Relaxed structures: BaCdOPo

One point defect at a time was put into BaCdOPo: O vacancy; Po vacancy; Ba interstitial. The perfect cell has 32 atoms. In each cell the atoms and the lattice relaxed.

BaCdOPo (P63mc), relaxed in r2SCAN:
{"group": "P6_3mc", "cell": {"a": 4.504, "c": 13.497}, "sites": [["Ba", "2b", "1/3", "2/3", 0.4979], ["Cd", "2a", 0, 0, 0.3001], ["O", "2a", 0, 0, 0.4582], ["Po", "2b", "1/3", "2/3", 0.2058]]}

BaCdOPo (P63mc), relaxed in PBEsol:
{"group": "P6_3mc", "cell": {"a": 4.455, "c": 13.311}, "sites": [["Ba", "2b", "1/3", "2/3", 0.0027], ["Cd", "2a", 0, 0, 0.1998], ["O", "2a", 0, 0, 0.0402], ["Po", "2b", "1/3", "2/3", 0.2954]]}

A neutral O vacancy in BaCdOPo (P63mc), 32-atom cell, relaxed in r2SCAN:
{"group": "P3m1", "cell": {"a": 9.093, "c": 13.274}, "sites": [["Ba", "1b", "1/3", "2/3", 0.4949], ["Ba", "1c", "2/3", "1/3", 0.0118], ["Ba", "3d", 0.1805, 0.361, 0.001], ["Ba", "3d", 0.3325, 0.1663, 0.5008], ["Cd", "1a", 0, 0, 0.1535], ["Cd", "1a", 0, 0, 0.7035], ["Cd", "3d", 0.0097, 0.5048, 0.2089], ["Cd", "3d", 0.5025, 0.0051, 0.7013], ["O", "1a", 0, 0, 0.5441], ["O", "3d", 0.0081, 0.5041, 0.0453], ["O", "3d", 0.5008, 0.0015, 0.542], ["Po", "1b", "1/3", "2/3", 0.7902], ["Po", "1c", "2/3", "1/3", 0.2925], ["Po", "3d", 0.158, 0.3159, 0.292], ["Po", "3d", 0.3331, 0.1665, 0.7998]]}

A neutral O vacancy in BaCdOPo (P63mc), 32-atom cell, relaxed in PBEsol:
{"group": "P3m1", "cell": {"a": 8.986, "c": 13.067}, "sites": [["Ba", "1b", "1/3", "2/3", 0.4948], ["Ba", "1c", "2/3", "1/3", 0.0123], ["Ba", "3d", 0.1805, 0.3609, 0.0014], ["Ba", "3d", 0.3326, 0.1663, 0.5014], ["Cd", "1a", 0, 0, 0.1513], ["Cd", "1a", 0, 0, 0.7037], ["Cd", "3d", 0.0097, 0.5049, 0.2094], ["Cd", "3d", 0.5025, 0.005, 0.7016], ["O", "1a", 0, 0, 0.5421], ["O", "3d", 0.0073, 0.5037, 0.0439], ["O", "3d", 0.5006, 0.0013, 0.5402], ["Po", "1b", "1/3", "2/3", 0.7916], ["Po", "1c", "2/3", "1/3", 0.294], ["Po", "3d", 0.1563, 0.3126, 0.2922], ["Po", "3d", 0.333, 0.1665, 0.8013]]}

A neutral Po vacancy in BaCdOPo (P63mc), 32-atom cell, relaxed in r2SCAN:
{"group": "P3m1", "cell": {"a": 8.828, "c": 13.517}, "sites": [["Ba", "1a", 0, 0, 0.9815], ["Ba", "1c", "2/3", "1/3", 0.5012], ["Ba", "3d", 0.1684, 0.3368, 0.4929], ["Ba", "3d", 0.5005, 0.001, 0.0143], ["Cd", "1b", "1/3", "2/3", 0.2131], ["Cd", "1b", "1/3", "2/3", 0.6928], ["Cd", "3d", 0.2506, 0.1253, 0.2054], ["Cd", "3d", 0.3302, 0.1651, 0.6961], ["O", "1b", "1/3", "2/3", 0.0525], ["O", "1b", "1/3", "2/3", 0.5358], ["O", "3d", 0.3167, 0.1583, 0.0509], ["O", "3d", 0.3282, 0.1641, 0.5377], ["Po", "1c", "2/3", "1/3", 0.794], ["Po", "3d", 0.1696, 0.3391, 0.7931], ["Po", "3d", 0.5091, 0.0183, 0.2889]]}

A neutral Po vacancy in BaCdOPo (P63mc), 32-atom cell, relaxed in PBEsol:
{"group": "P3m1", "cell": {"a": 8.72, "c": 13.334}, "sites": [["Ba", "1a", 0, 0, 0.9803], ["Ba", "1c", "2/3", "1/3", 0.5035], ["Ba", "3d", 0.1681, 0.3362, 0.492], ["Ba", "3d", 0.5004, 0.0007, 0.0156], ["Cd", "1b", "1/3", "2/3", 0.2159], ["Cd", "1b", "1/3", "2/3", 0.6905], ["Cd", "3d", 0.2482, 0.1241, 0.2057], ["Cd", "3d", 0.3293, 0.1647, 0.6964], ["O", "1b", "1/3", "2/3", 0.053], ["O", "1b", "1/3", "2/3", 0.5324], ["O", "3d", 0.3165, 0.1583, 0.0496], ["O", "3d", 0.3279, 0.1639, 0.5363], ["Po", "1c", "2/3", "1/3", 0.7951], ["Po", "3d", 0.1706, 0.3412, 0.7944], ["Po", "3d", 0.5111, 0.0222, 0.2896]]}

A neutral Ba interstitial in BaCdOPo (P63mc), 32-atom cell, relaxed in r2SCAN:
{"group": "P3m1", "cell": {"a": 9.238, "c": 13.454}, "sites": [["Ba", "1a", 0, 0, 0.6074], ["Ba", "1a", 0, 0, 0.9984], ["Ba", "1c", "2/3", "1/3", 0.5032], ["Ba", "3d", 0.0044, 0.5022, 0.0077], ["Ba", "3d", 0.1821, 0.3641, 0.484], ["Cd", "1b", "1/3", "2/3", 0.2063], ["Cd", "1b", "1/3", "2/3", 0.6965], ["Cd", "3d", 0.3234, 0.1617, 0.1998], ["Cd", "3d", 0.3632, 0.1816, 0.7096], ["O", "1b", "1/3", "2/3", 0.047], ["O", "1b", "1/3", "2/3", 0.5321], ["O", "3d", 0.3147, 0.1573, 0.5481], ["O", "3d", 0.3289, 0.1644, 0.0422], ["Po", "1a", 0, 0, 0.301], ["Po", "1c", "2/3", "1/3", 0.8162], ["Po", "3d", 0.1692, 0.3384, 0.7888], ["Po", "3d", 0.504, 0.008, 0.2917]]}

A neutral Ba interstitial in BaCdOPo (P63mc), 32-atom cell, relaxed in PBEsol:
{"group": "P3m1", "cell": {"a": 9.122, "c": 13.257}, "sites": [["Ba", "1a", 0, 0, 0.6056], ["Ba", "1a", 0, 0, 0.9979], ["Ba", "1c", "2/3", "1/3", 0.5045], ["Ba", "3d", 0.0048, 0.5024, 0.009], ["Ba", "3d", 0.1818, 0.3636, 0.4839], ["Cd", "1b", "1/3", "2/3", 0.2087], ["Cd", "1b", "1/3", "2/3", 0.6963], ["Cd", "3d", 0.3221, 0.161, 0.1994], ["Cd", "3d", 0.3622, 0.1811, 0.7101], ["O", "1b", "1/3", "2/3", 0.0471], ["O", "1b", "1/3", "2/3", 0.5302], ["O", "3d", 0.3165, 0.1583, 0.5466], ["O", "3d", 0.3292, 0.1646, 0.0399], ["Po", "1a", 0, 0, 0.303], ["Po", "1c", "2/3", "1/3", 0.817], ["Po", "3d", 0.169, 0.3381, 0.7896], ["Po", "3d", 0.5053, 0.0106, 0.2927]]}
